Relaxed structures from a DFT study of Nb on Hf's site in a stack of monoclinic HfO2(010) between TiN(001) electrodes

They can include metastable forms and reference structures, such as a clean host or a free molecule. Learned potentials proposed many of the starting structures, and made any amorphous part.

A periodic cell (Hf55N60NbO112Ti60), relaxed in r2SCAN:
288
Lattice="10.59 0 0 3.6134 10.0883 0 0.1023 0.1834 29.9502" pbc="T T T"
Ti 3.293 1.375 0.036
N 10.063 4.471 -0.002
Ti 8.026 4.889 0.035
N 5.959 5.294 0.025
Ti 3.891 5.796 0.007
N 12.418 6.149 0.028
Ti 10.396 6.571 -0.001
Ti 6.279 7.401 0.03
Ti 8.65 9.089 0.019
N 6.577 9.469 0.022
N 9.414 0.238 0.07
Ti 7.373 0.654 0.059
N 5.309 1.08 0.071
Ti 9.7 2.352 0.079
Ti 5.705 3.167 0.063
Ti 1.478 4.106 0.073
N 10.71 8.657 0.071
Ti 4.478 9.831 0.075
Ti 12.695 8.242 0.169
N 7.378 0.672 2.146
N 3.268 1.499 2.093
Ti 1.211 1.92 2.1
N 9.746 2.363 2.124
Ti 7.695 2.786 2.13
N 5.64 3.191 2.117
Ti 3.584 3.622 2.075
N 1.524 4.027 2.116
Ti 10.066 4.472 2.119
N 8.007 4.88 2.11
Ti 5.955 5.299 2.115
N 3.896 5.711 2.098
Ti 12.42 6.116 2.144
N 10.371 6.559 2.132
Ti 8.316 6.975 2.119
N 6.272 7.383 2.107
Ti 4.226 7.795 2.098
N 12.738 8.235 2.135
N 8.623 9.07 2.136
Ti 6.585 9.478 2.131
N 4.513 9.906 2.12
Ti 9.428 0.272 2.159
Ti 5.317 1.075 2.159
Ti 10.658 8.651 2.174
N 9.435 0.252 4.243
N 5.324 1.091 4.247
Ti 3.268 1.513 4.212
N 1.216 1.929 4.207
Ti 9.748 2.356 4.226
N 7.693 2.777 4.241
Ti 5.636 3.202 4.214
N 3.582 3.608 4.214
Ti 1.525 4.037 4.211
N 5.952 5.29 4.235
Ti 3.901 5.705 4.234
Ti 6.266 7.381 4.244
N 4.208 7.808 4.214
N 6.573 9.492 4.244
Ti 4.514 9.909 4.217
Ti 7.385 0.676 4.267
N 10.061 4.456 4.254
Ti 8.008 4.878 4.25
N 12.431 6.133 4.252
Ti 10.37 6.556 4.285
N 8.32 6.973 4.256
Ti 12.736 8.236 4.253
N 10.682 8.661 4.276
Ti 8.633 9.062 4.265
Ti 9.451 0.26 6.337
Ti 5.325 1.107 6.335
N 3.27 1.509 6.329
Ti 1.226 1.943 6.295
N 9.751 2.353 6.335
Ti 7.683 2.784 6.348
Ti 3.575 3.6 6.332
N 1.53 4.033 6.343
N 3.896 5.708 6.338
N 6.264 7.382 6.337
Ti 4.215 7.807 6.32
N 12.746 8.241 6.343
N 4.52 9.916 6.32
N 7.387 0.681 6.375
N 5.63 3.195 6.382
Ti 10.065 4.451 6.407
N 8 4.868 6.367
Ti 5.945 5.277 6.357
Ti 12.43 6.129 6.375
N 10.38 6.555 6.367
Ti 8.328 6.963 6.406
Ti 10.674 8.662 6.404
N 8.631 9.084 6.363
Ti 6.579 9.495 6.375
Ti 7.396 0.798 8.431
Ti 3.249 1.541 8.397
N 1.233 1.938 8.376
Ti 9.803 2.289 8.391
N 3.562 3.614 8.419
Ti 1.578 3.983 8.408
Ti 7.931 4.763 8.422
Ti 3.91 5.706 8.403
Ti 10.425 6.537 8.394
Ti 6.193 7.354 8.383
N 4.214 7.821 8.391
Ti 12.829 8.289 8.383
Ti 8.618 9.189 8.386
Ti 4.516 9.938 8.376
N 9.466 0.258 8.498
N 5.324 1.101 8.47
N 7.677 2.777 8.466
Ti 5.562 3.157 8.532
N 6.576 9.466 8.541
N 10.063 4.439 8.593
N 5.941 5.268 8.578
N 12.444 6.164 8.569
N 8.35 6.962 8.555
N 10.671 8.686 8.565
O 3.181 1.341 10.496
O 9.941 2.262 10.495
O 3.895 5.791 10.474
O 6.381 7.314 10.512
O 4.515 9.891 10.467
O 7.708 0.642 10.561
O 1.578 4.205 10.634
O 7.98 4.911 10.604
O 12.65 8.349 10.572
O 5.059 3.356 10.657
O 10.448 6.557 10.7
Hf 8.342 6.891 10.692
Hf 10.651 8.947 10.711
O 8.581 8.981 10.731
Hf 6.415 9.448 10.733
Hf 10.032 4.168 10.76
Hf 12.647 6.298 10.868
Hf 9.702 0.337 11.149
Hf 5.695 5.229 11.238
Nb 3.2 2.955 11.449
O 5.298 6.627 12.63
O 1.692 2.651 12.713
O 4.06 4.247 12.829
O 9.704 4.196 12.805
O 10.995 9.002 12.805
O 6.282 9.321 12.822
O 9.323 1.383 12.923
O 4.169 1.698 12.878
O 6.73 4.247 12.88
O 12.569 6.185 12.874
O 8.517 6.805 12.862
O 3.343 9.102 12.858
Hf 4.809 8.046 13.779
Hf 10.701 2.715 13.862
Hf 5.419 3.02 13.877
Hf 9.9 7.811 13.989
Hf 8.219 5.014 14.107
Hf 3.729 0.245 14.259
Hf 2.87 5.188 14.314
Hf 12.684 9.943 14.279
O 5.547 1.174 14.867
O 9.964 6.103 14.931
O 10.737 1.032 14.992
O 4.469 6.26 15.021
O 1.48 3.803 15.22
O 8.582 8.827 15.152
O 6.809 3.756 15.344
O 5.976 8.863 15.347
O 4.19 3.72 15.396
O 9.414 3.694 15.36
O 11.236 8.728 15.386
O 3.312 8.713 15.469
O 7.28 6.241 15.582
O 8.158 1.128 15.706
O 2.806 1.238 15.674
O 12.552 6.199 15.827
Hf 6.449 0.141 16.384
Hf 10.865 5.107 16.439
Hf 5.577 5.188 16.38
Hf 4.712 10.151 16.474
Hf 8.152 2.866 16.838
Hf 7.309 7.902 16.81
Hf 2.859 2.906 16.877
Hf 12.606 7.902 16.923
O 1.135 1.842 17.514
O 6.421 1.827 17.509
O 5.62 6.891 17.513
O 10.852 6.851 17.549
O 8.739 9.288 17.776
O 9.579 4.25 17.888
O 4.295 4.291 17.885
O 3.453 9.317 17.946
O 1.648 4.271 17.959
O 6.937 4.28 17.957
O 6.115 9.319 17.961
O 11.38 9.319 17.997
O 3.786 1.837 18.314
O 9.055 1.819 18.348
O 8.224 6.859 18.309
O 2.945 6.867 18.386
Hf 5.53 2.909 19.006
Hf 10.796 2.881 19.019
Hf 4.683 7.92 19.037
Hf 9.945 7.928 19
Hf 8.222 5.116 19.443
Hf 7.385 10.189 19.426
Hf 2.947 5.13 19.464
Hf 12.66 10.185 19.462
O 5.522 1.154 20.095
O 10.794 1.151 20.093
O 4.685 6.177 20.103
O 9.952 6.196 20.113
O 6.817 3.738 20.475
O 1.517 3.753 20.459
O 5.947 8.812 20.462
O 8.592 8.81 20.531
O 11.234 8.792 20.501
O 4.176 3.746 20.573
O 9.45 3.733 20.555
O 3.307 8.797 20.567
O 2.875 1.148 20.904
O 7.294 6.198 20.891
O 8.157 1.146 20.975
O 12.638 6.196 20.951
Hf 1.112 0.148 21.593
Hf 5.609 5.135 21.61
Hf 10.887 5.143 21.577
Hf 10.029 10.213 21.614
Hf 7.304 7.914 21.998
Hf 12.619 7.938 22.035
Hf 2.893 2.846 22.052
Hf 8.221 2.853 22.117
O 1.152 1.866 22.683
O 10.922 6.833 22.746
O 5.571 6.884 22.703
O 6.454 1.798 22.823
O 9.603 4.345 23.028
O 6.939 4.249 23.106
O 1.743 4.259 23.098
O 4.313 4.282 23.109
O 6.118 9.34 23.073
O 8.722 9.342 23.084
O 11.399 9.308 23.124
O 3.44 9.4 23.057
O 8.245 6.861 23.432
O 9.267 1.831 23.547
O 3.734 1.831 23.605
O 2.943 6.965 23.593
Hf 10.879 3.051 24.217
Hf 9.935 7.907 24.171
Hf 4.702 8.109 24.172
Hf 5.46 2.904 24.28
Hf 2.997 5.213 24.552
Hf 8.168 5.155 24.603
Hf 7.337 10.073 24.634
Hf 12.612 10.107 24.66
O 5.195 1.249 25.53
O 11.855 4.8 25.463
O 4.725 6.554 25.53
O 0.91 1.843 25.639
O 9.369 3.78 25.628
O 6.793 3.918 25.609
O 9.615 6.352 25.581
O 8.554 8.72 25.596
O 11.144 8.882 25.574
O 5.86 9.067 25.615
O 4.13 3.955 25.72
O 3.295 8.867 25.696
O 7.97 1.352 25.768
Hf 9.999 10.153 26.632
Hf 6.03 5.434 26.924
Hf 10.521 4.862 27.054
Hf 7.909 2.862 27.227
Hf 8.492 7.272 27.242
Hf 4.554 8.124 27.24
Hf 1.161 1.826 27.632
O 8.128 5.066 27.734
O 3.185 1.814 27.802
Hf 3.716 3.741 27.782
O 6.431 7.364 27.755
O 9.876 2.801 27.886
O 5.835 3.513 27.892
O 1.64 4.038 27.884
O 4.119 5.922 27.853
O 10.383 6.653 27.931
O 4.499 9.989 27.939
O 8.903 9.158 27.989
O 7.334 1.077 28.062
N 4.279 7.993 29.754
N 1.287 2.065 29.894
N 7.807 2.976 29.901
N 3.688 3.789 29.894
N 8.419 7.156 29.879

A periodic cell (Hf55N60NbO112Ti60), relaxed in r2SCAN:
288
Lattice="10.59 0 0 3.6134 10.0883 0 0.1023 0.1834 29.9502" pbc="T T T"
Ti 3.304 1.373 0.04
N 10.074 4.466 0.012
Ti 8.037 4.885 0.042
N 5.97 5.291 0.037
Ti 3.903 5.796 0.014
N 12.43 6.145 0.039
Ti 10.406 6.566 0.002
Ti 6.291 7.397 0.042
Ti 8.664 9.082 0.021
N 6.59 9.465 0.031
N 9.427 0.233 0.078
Ti 7.386 0.649 0.06
N 5.321 1.075 0.079
Ti 9.712 2.35 0.085
Ti 5.716 3.165 0.066
Ti 1.489 4.1 0.079
N 10.723 8.651 0.079
Ti 4.49 9.826 0.082
Ti 12.709 8.236 0.181
N 3.282 1.494 2.1
Ti 1.226 1.916 2.108
N 9.76 2.358 2.131
Ti 7.709 2.781 2.142
N 5.654 3.186 2.125
Ti 3.599 3.617 2.084
N 1.539 4.021 2.126
Ti 10.08 4.468 2.13
N 8.021 4.875 2.121
Ti 5.969 5.294 2.122
N 3.911 5.705 2.11
N 10.385 6.553 2.142
Ti 8.33 6.968 2.133
N 6.287 7.377 2.123
Ti 4.242 7.789 2.118
N 12.753 8.23 2.147
N 8.638 9.064 2.144
Ti 6.6 9.471 2.14
N 4.528 9.901 2.129
Ti 9.442 0.267 2.169
N 7.392 0.667 2.15
Ti 5.332 1.07 2.165
Ti 12.434 6.109 2.156
Ti 10.672 8.646 2.183
Ti 3.283 1.505 4.222
N 1.233 1.923 4.218
Ti 9.77 2.349 4.235
N 7.712 2.769 4.248
Ti 5.651 3.195 4.23
N 3.599 3.602 4.224
Ti 1.545 4.032 4.226
Ti 3.919 5.697 4.248
N 4.226 7.801 4.233
Ti 4.531 9.903 4.229
N 9.454 0.246 4.252
Ti 7.403 0.665 4.272
N 5.342 1.081 4.252
N 10.08 4.452 4.266
Ti 8.026 4.874 4.267
N 5.969 5.282 4.258
N 12.448 6.128 4.264
Ti 10.388 6.552 4.301
N 8.338 6.965 4.276
Ti 6.284 7.371 4.261
Ti 12.754 8.231 4.264
N 10.7 8.653 4.287
Ti 8.65 9.052 4.279
N 6.59 9.483 4.258
Ti 9.475 0.254 6.345
Ti 5.341 1.089 6.34
N 3.289 1.497 6.338
Ti 1.246 1.936 6.312
N 9.775 2.349 6.345
Ti 7.711 2.773 6.349
Ti 3.594 3.592 6.344
Ti 4.237 7.801 6.34
N 4.54 9.908 6.336
N 7.408 0.67 6.376
N 5.652 3.179 6.379
N 1.552 4.03 6.359
Ti 10.087 4.452 6.419
N 8.024 4.86 6.381
Ti 5.971 5.269 6.402
N 3.918 5.699 6.353
Ti 12.459 6.129 6.383
N 10.403 6.551 6.393
Ti 8.343 6.954 6.431
N 6.284 7.371 6.366
N 12.767 8.236 6.364
Ti 10.695 8.652 6.417
N 8.649 9.068 6.378
Ti 6.593 9.475 6.397
Ti 7.43 0.782 8.431
Ti 3.261 1.521 8.405
N 1.253 1.936 8.392
Ti 9.826 2.31 8.406
N 3.588 3.592 8.428
Ti 1.608 4.011 8.419
Ti 8.005 4.742 8.432
Ti 3.895 5.704 8.424
Ti 10.467 6.542 8.434
Ti 6.208 7.338 8.417
N 4.234 7.809 8.416
Ti 12.85 8.26 8.413
Ti 8.633 9.171 8.406
Ti 4.524 9.934 8.399
N 9.487 0.263 8.499
N 5.344 1.072 8.465
N 7.709 2.764 8.464
Ti 5.587 3.088 8.485
N 10.104 4.446 8.621
N 5.975 5.224 8.64
N 12.473 6.168 8.602
N 8.358 6.956 8.605
N 10.697 8.687 8.573
N 6.583 9.441 8.564
O 7.723 0.663 10.542
O 3.208 1.287 10.483
O 9.968 2.328 10.495
O 3.976 5.743 10.463
O 4.508 9.902 10.472
O 8.046 4.897 10.596
O 12.684 8.355 10.603
O 5.107 3.211 10.664
O 1.632 4.314 10.733
O 10.482 6.611 10.706
O 6.36 7.257 10.722
O 8.592 8.973 10.725
Hf 10.673 8.959 10.713
Hf 10.114 4.232 10.814
Hf 8.358 6.901 10.772
Hf 6.393 9.414 10.754
Hf 5.805 4.997 10.878
Hf 12.817 6.385 11.132
Hf 9.7 0.445 11.176
Nb 3.054 2.855 11.493
O 1.492 2.429 12.567
O 3.558 6.789 12.741
O 3.778 4.153 12.824
O 9.633 4.229 12.824
O 11.084 9.078 12.792
O 6.231 9.175 12.832
O 9.159 1.514 12.941
O 4.096 1.658 12.887
O 6.512 4.533 12.866
O 8.664 6.823 12.883
O 13.97 9.419 12.865
O 11.814 6.157 13.046
Hf 5.3 3.065 13.843
Hf 10.415 7.407 13.788
Hf 4.614 8.156 13.793
Hf 10.639 2.748 13.885
Hf 8.155 5.06 14.15
Hf 2.903 5.415 14.219
Hf 3.719 0.164 14.278
Hf 12.558 10.049 14.251
O 5.481 1.248 14.864
O 10.627 1.102 15.045
O 4.567 6.335 14.958
O 1.432 3.845 15.155
O 9.741 6.152 15.158
O 4.126 3.85 15.349
O 6.756 3.755 15.277
O 11.191 8.694 15.334
O 5.893 8.89 15.345
O 8.519 8.899 15.281
O 9.343 3.698 15.366
O 3.259 8.733 15.367
O 2.77 1.258 15.632
O 7.198 6.264 15.564
O 8.06 1.12 15.694
O 12.494 6.262 15.755
Hf 9.956 10.179 16.324
Hf 10.837 5.091 16.442
Hf 5.564 5.206 16.373
Hf 1.068 0.111 16.455
Hf 8.093 2.843 16.826
Hf 2.837 2.933 16.826
Hf 7.307 7.938 16.775
Hf 12.565 7.935 16.91
O 6.364 1.816 17.487
O 1.124 1.872 17.5
O 5.597 6.896 17.509
O 10.892 6.833 17.597
O 8.718 9.305 17.842
O 9.561 4.247 17.892
O 1.64 4.283 17.935
O 4.274 4.293 17.865
O 6.914 4.28 17.92
O 3.419 9.326 17.895
O 6.087 9.338 17.943
O 11.347 9.325 17.966
O 3.748 1.849 18.287
O 9.031 1.818 18.321
O 2.943 6.871 18.336
O 8.221 6.856 18.271
Hf 5.497 2.901 18.975
Hf 10.777 2.889 19.007
Hf 4.666 7.929 19.002
Hf 9.925 7.928 18.988
Hf 2.928 5.143 19.439
Hf 8.2 5.124 19.419
Hf 7.364 10.194 19.404
Hf 12.628 10.192 19.439
O 5.485 1.171 20.099
O 10.766 1.154 20.072
O 4.657 6.193 20.091
O 9.908 6.203 20.124
O 6.792 3.746 20.448
O 1.493 3.764 20.443
O 5.926 8.818 20.447
O 9.426 3.736 20.548
O 3.278 8.806 20.538
O 8.571 8.818 20.54
O 11.211 8.802 20.487
O 4.147 3.761 20.559
O 2.845 1.158 20.889
O 7.265 6.207 20.868
O 12.607 6.21 20.922
O 8.13 1.153 20.954
Hf 1.092 0.152 21.567
Hf 5.587 5.139 21.582
Hf 10.864 5.148 21.562
Hf 10.002 10.219 21.597
Hf 2.876 2.848 22.034
Hf 7.285 7.916 21.983
Hf 12.6 7.943 22.014
Hf 8.202 2.857 22.1
O 1.134 1.868 22.671
O 10.911 6.835 22.741
O 5.553 6.884 22.691
O 6.44 1.802 22.816
O 9.591 4.346 23.024
O 3.423 9.4 23.036
O 1.731 4.261 23.087
O 4.303 4.283 23.099
O 6.926 4.254 23.091
O 6.102 9.345 23.062
O 8.708 9.349 23.086
O 11.382 9.311 23.11
O 8.231 6.865 23.422
O 9.253 1.834 23.535
O 3.721 1.835 23.595
O 2.932 6.967 23.577
Hf 4.688 8.11 24.147
Hf 10.87 3.048 24.202
Hf 9.922 7.912 24.159
Hf 5.45 2.908 24.265
Hf 2.99 5.214 24.535
Hf 8.163 5.153 24.586
Hf 7.332 10.076 24.619
Hf 12.597 10.107 24.641
O 5.186 1.252 25.522
O 11.853 4.803 25.458
O 4.721 6.564 25.522
O 0.914 1.855 25.638
O 9.364 3.779 25.625
O 6.79 3.919 25.599
O 9.61 6.353 25.574
O 8.545 8.724 25.598
O 11.133 8.887 25.564
O 5.852 9.061 25.606
O 4.128 3.968 25.72
O 3.289 8.877 25.681
O 7.964 1.352 25.763
Hf 9.993 10.158 26.627
Hf 6.031 5.434 26.914
Hf 10.525 4.859 27.042
Hf 7.913 2.863 27.216
Hf 8.495 7.268 27.232
Hf 4.57 8.134 27.205
Hf 1.166 1.826 27.628
O 8.129 5.064 27.735
O 3.19 1.817 27.808
Hf 3.72 3.746 27.779
O 6.438 7.362 27.755
O 9.88 2.8 27.888
O 5.841 3.514 27.893
O 1.644 4.037 27.886
O 4.129 5.929 27.859
O 10.384 6.643 27.934
O 4.508 9.984 27.943
O 8.915 9.15 27.993
O 7.338 1.078 28.061
N 4.293 7.99 29.785
N 1.297 2.062 29.9
N 7.817 2.972 29.913
N 3.699 3.788 29.898
N 8.43 7.151 29.895

A periodic cell (Hf55N60NbO112Ti60), relaxed in r2SCAN:
288
Lattice="10.59 0 0 3.6134 10.0883 0 0.1023 0.1834 29.9502" pbc="T T T"
Ti 3.28 1.432 0.033
N 10.051 4.528 0.005
Ti 8.019 4.943 0.03
N 5.946 5.352 0.017
N 12.406 6.213 0.03
Ti 6.271 7.453 0.03
Ti 8.634 9.147 0.006
N 6.564 9.53 0.022
N 9.401 0.297 0.075
Ti 7.359 0.713 0.062
N 5.293 1.14 0.07
Ti 9.689 2.411 0.083
Ti 5.693 3.232 0.061
Ti 12.056 4.167 0.079
N 10.696 8.716 0.069
Ti 4.465 9.885 0.079
Ti 12.682 8.306 0.172
N 7.362 0.74 2.146
N 3.249 1.575 2.09
Ti 1.194 1.988 2.088
N 9.732 2.433 2.131
Ti 7.684 2.846 2.133
N 5.624 3.262 2.098
Ti 3.565 3.697 2.081
N 1.507 4.099 2.111
Ti 10.05 4.543 2.123
N 7.99 4.95 2.101
Ti 5.934 5.375 2.107
N 3.878 5.788 2.094
Ti 12.401 6.191 2.15
N 10.355 6.63 2.13
Ti 8.305 7.051 2.12
N 6.253 7.457 2.099
Ti 4.205 7.871 2.092
N 12.719 8.309 2.141
N 8.607 9.142 2.13
Ti 6.564 9.552 2.134
N 4.495 9.982 2.131
Ti 9.414 0.346 2.164
Ti 5.3 1.142 2.155
Ti 10.643 8.726 2.169
N 5.305 1.177 4.233
Ti 3.241 1.608 4.215
N 1.196 2.024 4.237
Ti 9.735 2.438 4.232
N 7.673 2.861 4.233
Ti 5.619 3.291 4.181
N 3.561 3.699 4.206
Ti 1.501 4.121 4.179
Ti 7.984 4.963 4.242
N 5.928 5.38 4.212
Ti 3.873 5.798 4.238
N 8.296 7.06 4.241
Ti 6.236 7.476 4.227
N 4.185 7.9 4.216
N 6.552 9.581 4.234
Ti 4.49 10.003 4.23
N 9.414 0.337 4.257
Ti 7.369 0.757 4.262
N 10.038 4.543 4.258
N 12.406 6.218 4.267
Ti 10.35 6.638 4.288
Ti 12.716 8.324 4.264
N 10.66 8.743 4.278
Ti 8.612 9.146 4.261
Ti 5.317 1.215 6.306
N 3.258 1.618 6.302
N 9.719 2.454 6.347
Ti 7.66 2.881 6.327
N 5.616 3.297 6.333
Ti 3.558 3.722 6.313
N 1.5 4.142 6.348
N 7.97 4.975 6.342
Ti 5.913 5.377 6.319
N 3.865 5.817 6.347
N 6.23 7.494 6.331
Ti 4.18 7.908 6.326
Ti 6.553 9.606 6.341
N 4.497 10.027 6.336
Ti 9.423 0.346 6.367
N 7.368 0.769 6.387
Ti 1.202 2.076 6.38
Ti 10.03 4.561 6.407
Ti 12.394 6.226 6.394
N 10.338 6.654 6.384
Ti 8.281 7.067 6.363
N 12.716 8.33 6.358
Ti 10.652 8.745 6.415
N 8.605 9.182 6.352
Ti 3.32 1.689 8.346
N 5.326 1.183 8.411
N 1.222 2.044 8.414
Ti 9.702 2.436 8.404
N 7.667 2.882 8.422
N 3.572 3.746 8.385
Ti 7.861 4.978 8.381
Ti 3.933 5.811 8.413
Ti 10.284 6.656 8.43
Ti 6.187 7.533 8.399
N 4.175 7.944 8.413
Ti 12.786 8.376 8.406
Ti 8.569 9.214 8.358
Ti 4.511 9.994 8.368
Ti 7.347 0.861 8.461
Ti 1.528 4.148 8.483
N 5.9 5.41 8.465
N 6.562 9.664 8.527
N 9.456 0.359 8.562
Ti 5.616 3.249 8.588
N 9.981 4.566 8.586
N 12.399 6.281 8.598
N 8.256 7.092 8.561
N 10.628 8.767 8.584
O 3.25 1.654 10.412
O 5.615 3.22 10.411
O 6.164 7.833 10.396
O 0.974 0.241 10.544
Nb 1.469 2.38 10.494
O 9.936 2.405 10.539
O 7.637 0.614 10.576
O 7.778 5.112 10.63
O 3.904 5.8 10.573
O 12.621 8.379 10.586
O 11.87 4.407 10.666
O 10.247 6.638 10.744
Hf 10.553 8.874 10.737
Hf 9.746 4.487 10.776
O 8.519 8.984 10.806
Hf 6.57 9.799 10.836
Hf 12.64 6.31 10.873
Hf 9.594 0.315 11.121
Hf 7.779 7.025 11.192
Hf 5.471 4.803 11.466
O 1.435 2.4 12.524
O 6.059 6.551 12.512
O 9.63 4.141 12.802
O 3.481 8.939 12.849
O 11.055 8.926 12.821
O 6.403 9.206 12.803
O 9.276 1.235 12.903
O 4.456 1.299 12.931
O 6.795 3.91 12.942
O 4.168 4.126 12.864
O 12.58 6.165 12.896
O 8.581 6.763 13.033
Hf 4.998 7.867 13.673
Hf 10.646 2.61 13.823
Hf 5.386 2.784 13.903
Hf 10.053 7.681 14.055
Hf 8.18 4.871 14.17
Hf 2.875 5.029 14.243
Hf 12.766 9.787 14.273
Hf 7.449 10.172 14.338
O 4.568 6.129 14.796
O 10.724 0.931 14.983
O 10.033 5.952 14.951
O 1.459 3.676 15.137
O 5.445 1.127 15.205
O 8.696 8.677 15.214
O 6.007 8.698 15.295
O 4.156 3.63 15.41
O 6.779 3.635 15.409
O 9.379 3.593 15.371
O 11.34 8.604 15.417
O 3.385 8.583 15.481
O 2.766 1.116 15.641
O 7.294 6.115 15.612
O 8.166 1.014 15.684
O 12.679 6.026 15.858
Hf 10.917 4.977 16.444
Hf 5.561 5.07 16.355
Hf 4.737 10.029 16.432
Hf 10.132 10.104 16.457
Hf 7.345 7.773 16.827
Hf 8.168 2.749 16.854
Hf 2.886 2.764 16.867
Hf 12.68 7.766 16.923
O 1.16 1.713 17.512
O 10.898 6.733 17.538
O 5.608 6.789 17.475
O 6.529 1.675 17.634
O 8.78 9.172 17.828
O 9.613 4.141 17.893
O 4.327 4.183 17.892
O 3.495 9.208 17.95
O 6.158 9.204 17.934
O 1.69 4.136 17.954
O 6.956 4.183 17.968
O 11.441 9.179 18.019
O 3.839 1.719 18.29
O 9.118 1.703 18.339
O 8.253 6.745 18.314
O 2.978 6.762 18.415
Hf 5.563 2.816 19.014
Hf 10.833 2.773 19.011
Hf 4.719 7.826 19.032
Hf 9.993 7.816 19.006
Hf 8.249 5.007 19.446
Hf 7.421 10.085 19.423
Hf 2.98 5.023 19.466
Hf 12.7 10.087 19.467
O 5.518 1.075 20.135
O 10.822 1.059 20.104
O 4.726 6.08 20.095
O 9.985 6.095 20.112
O 6.846 3.648 20.49
O 1.544 3.667 20.462
O 5.982 8.729 20.451
O 8.63 8.711 20.536
O 11.262 8.705 20.514
O 9.481 3.636 20.559
O 4.204 3.655 20.578
O 3.344 8.702 20.571
O 2.893 1.067 20.895
O 7.331 6.108 20.896
O 8.182 1.065 20.973
O 12.675 6.105 20.962
Hf 5.635 5.06 21.61
Hf 10.916 5.061 21.578
Hf 10.056 10.14 21.617
Hf 4.756 10.158 21.595
Hf 2.912 2.762 22.044
Hf 7.334 7.835 21.988
Hf 12.643 7.859 22.032
Hf 8.24 2.779 22.114
O 1.176 1.787 22.693
O 5.593 6.815 22.696
O 6.483 1.729 22.838
O 10.946 6.76 22.75
O 9.616 4.285 23.026
O 1.763 4.181 23.099
O 4.331 4.22 23.104
O 6.96 4.18 23.113
O 11.428 9.236 23.13
O 3.462 9.337 23.057
O 6.151 9.264 23.068
O 8.75 9.283 23.084
O 8.276 6.808 23.431
O 3.763 1.769 23.6
O 9.293 1.771 23.552
O 2.969 6.91 23.6
Hf 10.89 2.997 24.216
Hf 9.966 7.858 24.169
Hf 4.729 8.046 24.164
Hf 5.48 2.858 24.276
Hf 2.999 5.151 24.536
Hf 8.179 5.113 24.598
Hf 7.362 10.023 24.622
Hf 12.628 10.058 24.657
O 5.211 1.213 25.532
O 11.853 4.775 25.451
O 4.761 6.511 25.519
O 9.373 3.752 25.629
O 6.791 3.903 25.617
O 9.625 6.319 25.585
O 8.58 8.685 25.592
O 11.161 8.847 25.58
O 5.869 9.044 25.611
O 0.927 1.827 25.657
O 4.122 3.913 25.717
O 3.312 8.827 25.694
O 8.003 1.317 25.782
Hf 10.024 10.136 26.631
Hf 6.04 5.451 26.92
Hf 10.516 4.877 27.043
Hf 7.91 2.868 27.222
Hf 8.493 7.279 27.238
Hf 4.568 8.15 27.232
Hf 1.158 1.855 27.647
O 8.134 5.08 27.733
O 3.18 1.857 27.826
Hf 3.707 3.783 27.777
O 4.114 5.965 27.847
O 6.437 7.382 27.753
O 9.873 2.832 27.896
O 5.824 3.549 27.9
O 1.635 4.082 27.89
O 10.383 6.676 27.929
O 4.489 10.015 27.937
O 8.889 9.181 27.982
O 7.31 1.107 28.065
N 4.27 8.047 29.76
N 1.275 2.12 29.9
N 7.795 3.031 29.901
N 3.677 3.85 29.893
Ti 3.98 6.044 29.947
Ti 10.483 6.816 29.943
N 8.409 7.208 29.876
